Relaxed structures from a DFT study of the Σ17 (530)[001] symmetric tilt grain boundary in CsCl-type RuAl

They can include metastable forms and reference structures, such as a clean host or a free molecule. Learned potentials proposed many of the starting structures, and made any amorphous part.

One form of the boundary (54 Al and 54 Ru atoms), relaxed in r2SCAN:
108
Lattice="2.983 0 0 0 17.3939 0 0 0 28.0821" pbc="T T T"
Al 0 0.931 0.176
Ru 1.492 9.651 0.152
Al 0 11.688 0.629
Ru 1.492 2.997 0.675
Al 0 4.995 1.33
Ru 1.492 13.682 1.311
Ru 1.492 7.061 1.749
Al 0 15.708 1.8
Ru 1.492 0.4 2.196
Al 0 9.162 2.157
Al 0 2.43 2.638
Ru 1.492 11.237 2.732
Ru 1.492 4.37 3.445
Al 0 13.206 3.469
Al 0 6.461 3.745
Ru 1.492 15.204 3.91
Al 0 17.357 4.126
Ru 1.492 8.635 4.18
Al 0 10.703 4.622
Ru 1.492 2.053 4.796
Al 0 3.993 5.857
Ru 1.492 5.995 5.851
Al 0 7.946 5.931
Ru 1.492 12.394 6.019
Al 0 14.639 5.978
Ru 1.492 16.986 6.078
Ru 0 1.647 6.879
Al 0 10.449 7.229
Ru 1.492 8.373 7.744
Al 0 6.142 7.991
Al 0 16.75 7.962
Ru 1.492 14.811 8.089
Ru 1.492 4.025 8.264
Al 0 12.858 8.436
Ru 1.492 10.922 9.151
Al 0 2.188 9.301
Ru 1.492 0.121 9.716
Al 0 8.85 9.738
Ru 1.492 6.719 10.051
Al 0 15.384 10.21
Al 0 4.688 10.457
Ru 1.492 13.354 10.624
Ru 1.492 2.714 11.221
Al 0 11.352 11.245
Ru 1.492 9.304 11.714
Al 0 0.642 11.755
Al 0 7.232 12.128
Ru 1.492 15.962 12.205
Ru 1.492 5.188 12.608
Al 0 13.9 12.67
Al 0 3.184 13.301
Ru 1.492 11.874 13.284
Al 0 9.814 13.75
Ru 1.492 1.145 13.779
Ru 1.492 7.743 14.193
Al 0 16.462 14.217
Al 0 5.706 14.67
Ru 1.492 14.396 14.716
Ru 1.492 3.712 15.352
Al 0 12.399 15.371
Al 0 1.686 15.841
Ru 1.492 10.333 15.79
Al 0 8.232 16.199
Ru 1.492 16.994 16.237
Al 0 14.964 16.679
Ru 1.492 6.157 16.773
Al 0 4.188 17.51
Ru 1.492 13.024 17.486
Al 0 10.932 17.787
Ru 1.492 2.19 17.951
Al 0 0.037 18.167
Ru 1.492 8.759 18.221
Al 0 6.69 18.663
Ru 1.492 15.341 18.837
Ru 1.492 11.398 19.892
Al 0 13.401 19.898
Al 0 2.755 20.019
Al 0 9.447 19.973
Ru 1.492 0.408 20.119
Ru 1.492 5 20.06
Ru 0 15.747 20.92
Al 0 6.945 21.27
Ru 1.492 9.021 21.785
Al 0 0.644 22.003
Al 0 11.252 22.032
Ru 1.492 2.583 22.13
Ru 1.492 13.369 22.305
Al 0 4.536 22.477
Ru 1.492 6.472 23.192
Al 0 15.206 23.342
Al 0 8.543 23.779
Ru 1.492 17.273 23.757
Ru 1.492 10.675 24.092
Al 0 2.01 24.251
Al 0 12.706 24.498
Ru 1.492 4.04 24.665
Al 0 6.042 25.286
Ru 1.492 14.679 25.262
Ru 1.492 8.09 25.755
Al 0 16.752 25.796
Ru 1.492 1.432 26.246
Al 0 10.162 26.169
Ru 1.492 12.206 26.649
Al 0 3.494 26.711
Ru 1.492 5.52 27.325
Al 0 14.21 27.342
Al 0 7.58 27.791
Ru 1.492 16.249 27.82

One form of the boundary (56 Al and 56 Ru atoms), relaxed in r2SCAN:
112
Lattice="2.983 0 0 0 17.3939 0 0 0 29.1209" pbc="T T T"
Al 0 1.171 0.198
Ru 1.492 9.893 0.167
Al 0 11.977 0.543
Ru 1.492 3.197 0.84
Ru 1.492 14.008 1.097
Al 0 5.19 1.508
Al 0 16.03 1.69
Ru 1.492 7.255 1.892
Al 0 9.368 2.203
Ru 1.492 0.67 2.252
Ru 1.492 11.457 2.589
Al 0 2.665 2.852
Al 0 13.52 3.1
Ru 1.492 4.605 3.621
Ru 1.492 15.541 3.763
Al 0 6.68 3.977
Al 0 0.173 4.25
Ru 1.492 8.82 4.232
Al 0 10.965 4.543
Ru 1.492 2.179 5.032
Ru 1.492 13.048 5.13
Al 0 15.001 5.841
Al 0 4.135 5.963
Ru 1.492 6.19 6.124
Al 0 8.301 6.226
Ru 1.492 17.088 6.289
Ru 1.492 10.496 6.519
Al 0 12.531 6.988
Ru 0 1.726 7.106
Ru 1.492 14.387 8.212
Al 0 16.49 8.182
Al 0 5.888 8.329
Ru 1.492 8.013 8.308
Al 0 9.971 8.272
Ru 1.492 3.783 8.627
Al 0 12.658 9.538
Al 0 1.885 9.618
Ru 1.492 10.63 9.995
Ru 1.492 17.185 10.029
Al 0 8.482 10.395
Ru 1.492 6.393 10.534
Al 0 15.179 10.624
Al 0 4.365 10.875
Ru 1.492 13.218 11.374
Ru 1.492 2.389 11.552
Al 0 11.157 11.994
Al 0 0.356 12.124
Ru 1.492 9.045 12.366
Al 0 6.94 12.66
Ru 1.492 15.734 12.701
Ru 1.492 4.901 13.04
Al 0 13.718 13.392
Al 0 2.877 13.613
Ru 1.492 11.669 13.975
Ru 1.492 0.857 14.193
Al 0 9.603 14.402
Ru 1.492 7.501 14.728
Al 0 16.223 14.758
Al 0 5.417 15.103
Ru 1.492 14.197 15.4
Ru 1.492 3.386 15.657
Al 0 12.204 16.069
Al 0 1.364 16.251
Ru 1.492 10.139 16.453
Al 0 8.026 16.764
Ru 1.492 16.724 16.813
Ru 1.492 5.937 17.149
Al 0 14.729 17.413
Al 0 3.874 17.66
Ru 1.492 12.788 18.181
Ru 1.492 1.853 18.324
Al 0 10.714 18.538
Ru 1.492 8.574 18.793
Al 0 17.221 18.81
Al 0 6.429 19.104
Ru 1.492 15.215 19.592
Ru 1.492 4.346 19.691
Al 0 2.393 20.401
Al 0 13.259 20.523
Ru 1.492 11.204 20.684
Ru 1.492 0.306 20.85
Al 0 9.092 20.787
Ru 1.492 6.898 21.079
Al 0 4.863 21.548
Ru 0 15.668 21.667
Al 0 0.904 22.743
Ru 1.492 3.007 22.772
Al 0 7.423 22.832
Ru 1.492 9.381 22.869
Al 0 11.506 22.89
Ru 1.492 13.611 23.187
Al 0 4.736 24.098
Al 0 15.508 24.178
Ru 1.492 0.209 24.589
Ru 1.492 6.764 24.555
Al 0 8.912 24.956
Ru 1.492 11.001 25.094
Al 0 2.215 25.185
Al 0 13.029 25.436
Ru 1.492 4.176 25.934
Ru 1.492 15.005 26.113
Al 0 6.237 26.554
Al 0 17.038 26.685
Ru 1.492 8.348 26.926
Al 0 10.454 27.22
Ru 1.492 1.66 27.262
Ru 1.492 12.493 27.601
Al 0 3.676 27.952
Al 0 14.516 28.173
Ru 1.492 5.725 28.535
Ru 1.492 16.537 28.754
Al 0 7.791 28.962

One form of the boundary (56 Al and 56 Ru atoms), relaxed in r2SCAN:
112
Lattice="2.983 0 0 0 17.3939 0 0 0 29.1545" pbc="T T T"
Ru 0 4.083 0.238
Al 1.492 12.785 0.319
Al 1.492 6.16 0.673
Ru 0 14.85 0.764
Ru 0 8.199 1.276
Al 1.492 16.891 1.279
Ru 0 1.516 1.879
Al 1.492 10.195 1.956
Al 1.492 3.536 2.297
Ru 0 12.253 2.375
Ru 0 5.606 2.694
Al 1.492 14.366 2.76
Al 1.492 7.635 3.227
Ru 0 16.441 3.349
Al 1.492 1.014 4.037
Ru 0 9.567 4.096
Ru 0 3.034 4.412
Al 1.492 11.658 4.405
Al 1.492 5.181 4.615
Ru 0 13.842 4.768
Al 1.492 15.91 5.234
Ru 0 7.217 5.356
Ru 0 0.321 6.539
Al 1.492 2.487 6.54
Ru 0 4.659 6.54
Al 1.492 9.196 6.54
Ru 0 11.265 6.54
Al 1.492 13.243 6.54
Ru 0 7.218 7.724
Al 1.492 15.911 7.845
Ru 0 13.843 8.311
Al 1.492 5.182 8.465
Ru 0 3.035 8.668
Al 1.492 11.658 8.675
Al 1.492 1.015 9.043
Ru 0 9.568 8.983
Ru 0 16.441 9.73
Al 1.492 7.635 9.853
Al 1.492 14.367 10.319
Ru 0 5.607 10.385
Ru 0 12.254 10.704
Al 1.492 3.537 10.782
Al 1.492 10.196 11.123
Ru 0 1.517 11.201
Ru 0 8.2 11.803
Al 1.492 16.892 11.801
Ru 0 14.851 12.315
Al 1.492 6.161 12.407
Ru 0 4.084 12.842
Al 1.492 12.786 12.76
Ru 0 10.729 13.219
Al 1.492 2.029 13.28
Ru 0 0 13.828
Al 1.492 8.697 13.828
Ru 0 6.666 14.438
Al 1.492 15.365 14.376
Ru 0 13.311 14.815
Al 1.492 4.609 14.897
Al 1.492 11.234 15.25
Ru 0 2.544 15.342
Al 1.492 0.503 15.856
Ru 0 9.195 15.853
Al 1.492 7.199 16.534
Ru 0 15.878 16.456
Al 1.492 13.858 16.875
Ru 0 5.141 16.953
Al 1.492 3.028 17.337
Ru 0 11.788 17.271
Al 1.492 9.759 17.804
Ru 0 0.953 17.927
Al 1.492 16.38 18.614
Ru 0 7.827 18.673
Al 1.492 5.736 18.982
Ru 0 14.36 18.989
Al 1.492 12.213 19.192
Ru 0 3.552 19.346
Al 1.492 1.483 19.811
Ru 0 10.177 19.933
Al 1.492 4.151 21.117
Ru 0 6.129 21.117
Al 1.492 8.198 21.117
Ru 0 12.735 21.117
Al 1.492 14.907 21.117
Ru 0 17.073 21.116
Ru 0 10.176 22.302
Al 1.492 1.482 22.423
Ru 0 3.551 22.888
Al 1.492 12.212 23.042
Ru 0 14.359 23.245
Al 1.492 5.735 23.252
Ru 0 7.826 23.561
Al 1.492 16.379 23.621
Ru 0 0.953 24.307
Al 1.492 9.758 24.43
Al 1.492 3.027 24.897
Ru 0 11.787 24.963
Ru 0 5.14 25.281
Al 1.492 13.857 25.36
Al 1.492 7.198 25.7
Ru 0 15.877 25.778
Al 1.492 0.502 26.378
Ru 0 9.194 26.381
Ru 0 2.543 26.892
Al 1.492 11.233 26.984
Al 1.492 4.608 27.337
Ru 0 13.31 27.419
Ru 0 6.665 27.796
Al 1.492 15.364 27.858
Ru 0 0 28.406
Al 1.492 8.697 28.406
Al 1.492 2.029 28.954
Ru 0 10.728 29.015

One form of the boundary (110 Al and 110 Ru atoms), relaxed in r2SCAN:
220
Lattice="5.9661 0 0 0 17.3939 0 0 0 28.778" pbc="T T T"
Ru 0.003 12.94 0.048
Ru 2.98 12.94 0.048
Ru 2.985 6.305 0.405
Ru 5.964 6.305 0.405
Al 1.492 14.966 0.481
Al 4.475 14.962 0.486
Ru 2.987 17.055 0.885
Ru 5.962 17.055 0.885
Al 1.492 8.359 0.968
Al 4.475 8.361 0.981
Al 1.492 1.661 1.546
Al 4.475 1.664 1.538
Ru 0.003 10.386 1.631
Ru 2.98 10.386 1.631
Ru 0.002 3.706 1.969
Ru 2.981 3.706 1.969
Al 1.492 12.411 2.126
Al 4.475 12.409 2.121
Al 1.492 5.797 2.4
Al 4.475 5.793 2.406
Ru 2.986 14.449 2.616
Ru 5.963 14.449 2.616
Al 1.492 16.502 2.748
Al 4.475 16.49 2.784
Ru 0.009 7.867 2.989
Ru 2.974 7.867 2.989
Ru 2.999 1.026 3.713
Ru 5.95 1.026 3.713
Al 4.475 9.847 3.734
Al 1.492 9.852 3.747
Al 1.492 3.124 3.973
Al 4.475 3.141 3.967
Ru 2.991 11.918 4.252
Ru 5.958 11.918 4.252
Ru 0.01 5.259 4.422
Ru 2.973 5.259 4.422
Al 1.492 13.992 4.658
Al 4.475 14.035 4.684
Al 4.475 7.307 4.811
Ru 0.053 16.216 4.835
Ru 2.93 16.216 4.835
Al 1.492 7.33 4.871
Ru 3 9.111 6.024
Ru 5.949 9.111 6.024
Ru 0.002 2.58 6.091
Ru 2.981 2.58 6.091
Al 1.492 11.217 6.129
Al 4.475 4.544 6.163
Al 1.492 4.572 6.192
Al 4.475 11.207 6.152
Al 1.492 0.497 6.444
Al 4.475 0.506 6.405
Ru 3.055 15.627 7.093
Ru 5.895 15.627 7.093
Ru 1.492 7.007 7.284
Al 4.475 7.14 7.372
Al 4.475 13.62 7.788
Al 1.492 13.68 7.766
Ru 3.014 5.035 7.995
Ru 5.935 5.035 7.995
Ru 0.01 11.599 8.108
Ru 2.973 11.599 8.108
Al 4.475 2.828 8.262
Al 1.492 2.854 8.256
Al 1.492 9.532 8.387
Al 4.475 9.582 8.514
Ru 0 0.802 8.568
Ru 2.984 0.802 8.568
Al 1.492 16.188 9.165
Al 4.475 16.206 9.225
Ru 0.021 7.588 9.288
Ru 2.962 7.588 9.288
Ru 0.001 14.155 9.746
Ru 2.982 14.155 9.746
Al 1.492 5.508 9.966
Al 4.475 5.514 9.981
Al 1.492 12.102 10.21
Al 4.475 12.091 10.211
Ru 0.008 3.399 10.308
Ru 2.975 3.399 10.308
Al 1.492 1.334 10.684
Al 4.475 1.342 10.699
Ru 0.006 10.031 10.653
Ru 2.977 10.031 10.653
Ru 0.007 16.711 11.22
Ru 2.976 16.711 11.22
Al 1.492 8.043 11.366
Al 4.475 8.046 11.388
Al 1.492 14.673 11.793
Al 4.475 14.677 11.792
Ru 0.003 6.003 11.918
Ru 2.98 6.003 11.918
Ru 2.984 12.611 12.263
Ru 5.965 12.611 12.263
Al 1.492 3.94 12.38
Al 4.475 3.934 12.369
Al 1.492 10.565 12.73
Al 4.475 10.563 12.728
Ru 0.005 1.879 12.799
Ru 2.978 1.879 12.799
Al 1.492 17.211 13.242
Al 4.475 17.219 13.237
Ru 0.004 8.546 13.365
Ru 2.979 8.546 13.365
Ru 2.985 15.194 13.842
Ru 5.964 15.194 13.842
Al 1.492 6.509 13.972
Al 4.475 6.511 13.965
Al 1.492 13.149 14.31
Al 4.475 13.143 14.31
Ru 2.986 4.454 14.437
Ru 5.963 4.454 14.437
Ru 0.002 11.088 14.794
Ru 2.981 11.088 14.794
Al 1.492 2.432 14.875
Al 4.475 2.428 14.87
Ru 0.004 0.339 15.274
Ru 2.979 0.339 15.274
Al 1.492 9.032 15.37
Al 4.475 9.035 15.357
Al 1.492 15.73 15.927
Al 4.475 15.733 15.935
Ru 2.986 7.008 16.02
Ru 5.964 7.008 16.02
Ru 2.985 13.688 16.358
Ru 5.964 13.688 16.358
Al 1.492 4.985 16.51
Al 4.475 4.982 16.515
Al 1.492 11.601 16.795
Al 4.475 11.597 16.789
Ru 0.003 2.945 17.005
Ru 2.98 2.945 17.005
Al 4.475 0.892 17.137
Al 1.492 0.904 17.173
Ru 2.992 9.527 17.378
Ru 5.957 9.527 17.378
Al 1.492 7.547 18.123
Al 4.475 7.542 18.136
Ru 0.016 16.368 18.102
Ru 2.967 16.368 18.102
Al 1.492 14.253 18.356
Al 4.475 14.27 18.362
Ru 0.008 5.476 18.641
Ru 2.975 5.476 18.641
Ru 2.993 12.135 18.811
Ru 5.956 12.135 18.811
Al 4.475 3.402 19.047
Al 1.492 3.359 19.073
Ru 3.036 1.178 19.224
Ru 5.913 1.178 19.224
Al 1.492 10.087 19.2
Al 4.475 10.064 19.26
Ru 0.017 8.283 20.413
Ru 2.966 8.283 20.413
Al 1.492 6.187 20.541
Al 4.475 6.177 20.518
Ru 2.985 14.814 20.48
Ru 5.964 14.814 20.48
Al 4.475 12.822 20.581
Al 1.492 12.85 20.553
Al 1.492 16.888 20.794
Al 4.475 16.897 20.833
Ru 0.071 1.767 21.482
Ru 2.912 1.767 21.482
Ru 4.475 10.387 21.673
Al 1.492 10.254 21.761
Al 4.475 3.714 22.155
Al 1.492 3.774 22.177
Ru 0.031 12.359 22.384
Ru 2.952 12.359 22.384
Ru 2.993 5.795 22.497
Ru 5.956 5.795 22.497
Al 4.475 14.54 22.645
Al 1.492 14.565 22.651
Al 4.475 7.862 22.776
Al 1.492 7.811 22.903
Ru 0 16.592 22.957
Ru 2.983 16.592 22.957
Al 1.492 1.188 23.614
Al 4.475 1.206 23.554
Ru 3.004 9.806 23.677
Ru 5.945 9.806 23.677
Ru 2.984 3.239 24.135
Ru 5.965 3.239 24.135
Al 1.492 11.88 24.37
Al 4.475 11.886 24.355
Al 1.492 5.303 24.6
Al 4.475 5.292 24.599
Ru 2.991 13.995 24.697
Ru 5.958 13.995 24.697
Ru 2.989 7.363 25.042
Ru 5.96 7.363 25.042
Al 1.492 16.052 25.088
Al 4.475 16.06 25.073
Ru 2.99 0.683 25.609
Ru 5.959 0.683 25.609
Al 1.492 9.348 25.777
Al 4.475 9.351 25.755
Al 1.492 2.716 26.181
Al 4.475 2.721 26.182
Ru 2.986 11.39 26.307
Ru 5.963 11.39 26.307
Ru 0.001 4.783 26.652
Ru 2.982 4.783 26.652
Al 1.492 13.46 26.758
Al 4.475 13.454 26.769
Al 1.492 6.831 27.117
Al 4.475 6.829 27.119
Ru 2.988 15.514 27.188
Ru 5.961 15.514 27.188
Al 1.492 0.175 27.626
Al 4.475 0.182 27.631
Ru 2.987 8.848 27.754
Ru 5.962 8.848 27.754
Ru 0.002 2.2 28.231
Ru 2.981 2.2 28.231
Al 1.492 10.883 28.354
Al 4.475 10.885 28.361
Al 4.475 4.245 28.699
Al 1.492 4.251 28.699

The cleaved cell (54 Al and 54 Ru atoms, net moment 1.6 μB), relaxed in r2SCAN:
108
Lattice="2.983 0 0 0 17.3939 0 0 0 41.0821" pbc="T T F"
Al 0.001 10.054 6.689
Ru 1.492 8.137 7.088
Al 0.001 16.773 7.189
Al 0.001 6.166 7.632
Ru 1.492 14.85 7.559
Ru 1.492 4.173 8.103
Al 0.001 12.853 8.098
Ru 1.492 10.838 8.511
Al 0.001 2.168 8.628
Ru 1.492 0.143 9.018
Al 0.001 8.753 9.12
Al 0.001 15.425 9.591
Ru 1.492 6.721 9.659
Al 0.001 4.68 10.135
Ru 1.492 13.371 10.111
Al 0.001 11.338 10.615
Ru 1.492 2.649 10.659
Al 0.001 0.602 11.119
Ru 1.492 9.299 11.138
Ru 1.492 15.954 11.611
Al 0.001 7.258 11.665
Al 0.001 13.901 12.117
Ru 1.492 5.204 12.174
Al 0.001 3.175 12.712
Ru 1.492 11.858 12.689
Ru 1.492 1.136 13.181
Al 0.001 9.811 13.187
Al 0.001 16.466 13.631
Ru 1.492 7.757 13.69
Ru 1.492 14.402 14.147
Al 0.001 5.707 14.208
Ru 1.492 3.678 14.783
Al 0.001 12.396 14.789
Ru 1.492 10.344 15.234
Al 0.001 1.658 15.263
Al 0.001 8.245 15.684
Ru 1.492 16.979 15.664
Al 0.001 14.955 16.111
Ru 1.492 6.163 16.265
Al 0.001 4.184 16.92
Ru 1.492 13.025 16.926
Al 0.001 10.93 17.234
Ru 1.492 2.183 17.387
Al 0.001 0.03 17.598
Ru 1.492 8.766 17.697
Al 0.001 6.692 18.143
Ru 1.492 15.343 18.272
Ru 1.492 11.417 19.343
Al 0.001 9.469 19.436
Al 0.001 13.415 19.36
Al 0.001 2.784 19.46
Ru 1.492 0.424 19.551
Ru 1.492 5.027 19.551
Ru 0.001 15.772 20.351
Al 0.001 6.969 20.737
Ru 1.492 9.042 21.246
Al 0.001 0.674 21.434
Al 0.001 11.267 21.492
Ru 1.492 2.606 21.575
Ru 1.492 13.379 21.752
Al 0.001 4.557 21.935
Ru 1.492 6.492 22.653
Al 0.001 15.221 22.765
Al 0.001 8.561 23.241
Ru 1.492 17.292 23.18
Ru 1.492 10.687 23.559
Al 0.001 2.02 23.697
Al 0.001 12.723 23.96
Ru 1.492 4.047 24.122
Al 0.001 6.049 24.731
Ru 1.492 14.704 24.678
Ru 1.492 8.096 25.221
Al 0.001 16.779 25.211
Al 0.001 10.157 25.645
Ru 1.492 1.451 25.702
Ru 1.492 12.197 26.108
Al 0.001 3.512 26.171
Al 0.001 14.229 26.719
Ru 1.492 5.547 26.764
Ru 1.492 16.282 27.227
Al 0.001 7.602 27.266
Al 0.001 0.942 27.731
Ru 1.492 9.657 27.734
Ru 1.492 3 28.227
Al 0.001 11.702 28.194
Ru 1.492 13.723 28.742
Al 0.001 5.035 28.819
Ru 1.492 7.082 29.304
Al 0.001 15.774 29.254
Ru 1.492 0.442 29.775
Al 0.001 9.125 29.801
Al 0.001 2.489 30.242
Ru 1.492 11.173 30.252
Al 0.001 13.197 30.785
Ru 1.492 4.479 30.853
Al 0.001 6.549 31.327
Ru 1.492 15.232 31.28
Al 0.001 17.25 31.744
Ru 1.492 8.666 31.906
Al 0.001 10.701 32.279
Ru 1.492 1.906 32.384
Ru 1.492 12.725 32.83
Al 0.001 3.954 32.884
Al 0.001 14.765 33.301
Ru 1.492 5.974 33.371
Al 0.001 7.9 33.732
Ru 1.492 16.913 33.79
Ru 0.001 1.474 34.393
